Crystal record: Zr3CoSi2 (Pnma)

The starting structure is a guess, made by putting other elements into a known structure and scaling its cell.

Method
We optimised the atoms and lattice with plane-wave r2SCAN in our DFT code, keeping the symmetry. We then ran the hybrid HSE06 (our DFT code) on the result. For comparison we relaxed it with PBEsol (our DFT code) and the machine-learned potential SevenNet-l3i5.

Computing times, on virtual CPUs of a shared Intel Xeon server
Method | k-points | One run
r2SCAN (our DFT code) | 3×8×3 | 3.2 min on 2 CPUs
r2SCAN (VASP) | 3×8×3 | not given
PBEsol (our DFT code) | 3×8×3 | 1.9 min on 2 CPUs
r2SCAN+rVV10 (our DFT code) | 3×8×3 | 2.4 min on 2 CPUs
HSE06 (our DFT code) | 3×8×3 | 6.1 min on 8 CPUs
HSEsol (our DFT code) | 3×8×3 | 5.7 min on 8 CPUs
SevenNet-l3i5 | n/a | 1.5 s on 1 CPU
One run is the wall time to compute the 24-atom cell from scratch, at fixed geometry with those k-points, plus any analysis of its bands, orbitals and charges, which differs between methods.

The properties listed below are for a state with no moment on Co. HSE06 tends to make a metal's bands too wide and its moments too large, so a GGA is often nearer to measurement. The density of states is a broadened average over interpolated bands, and can be 20% or more from the value at the Fermi level itself.

Properties
Formation energy (eV/atom): r2SCAN gives −0.785, PBEsol gives −0.834, SevenNet-l3i5 gives −0.828
Volume per atom (Å³): r2SCAN gives 17.72, PBEsol gives 17.28, SevenNet-l3i5 gives 17.81
Bulk modulus (GPa): SevenNet-l3i5 gives 140
Density of states within 0.4 eV of E_F (states/eV per atom): r2SCAN gives 0.65, HSE06 gives 0.47, PBEsol gives 0.73

It has no band gap in r2SCAN, and the states at the Fermi level are mainly Zr d and Co d. It has none in HSE06 or HSEsol either.

Stability
At 0 K, SevenNet-l3i5 finds no imaginary vibration in a supercell of 48 atoms.

Structure
data_Zr3CoSi2
_symmetry_space_group_name_H-M 'Pnma'
_symmetry_Int_Tables_number 62
_cell_length_a 10.575
_cell_length_b 3.854
_cell_length_c 10.437
_cell_angle_alpha 90
_cell_angle_beta 90
_cell_angle_gamma 90
loop_
_atom_site_label
_atom_site_fract_x
_atom_site_fract_y
_atom_site_fract_z
Si1 0.1938 0.75 0.0021
Si2 0.0239 0.75 0.3128
Co1 0.1357 0.25 0.3592
Zr1 0.0522 0.25 0.1237
Zr2 0.2103 0.25 0.8074
Zr3 0.3802 0.25 0.0643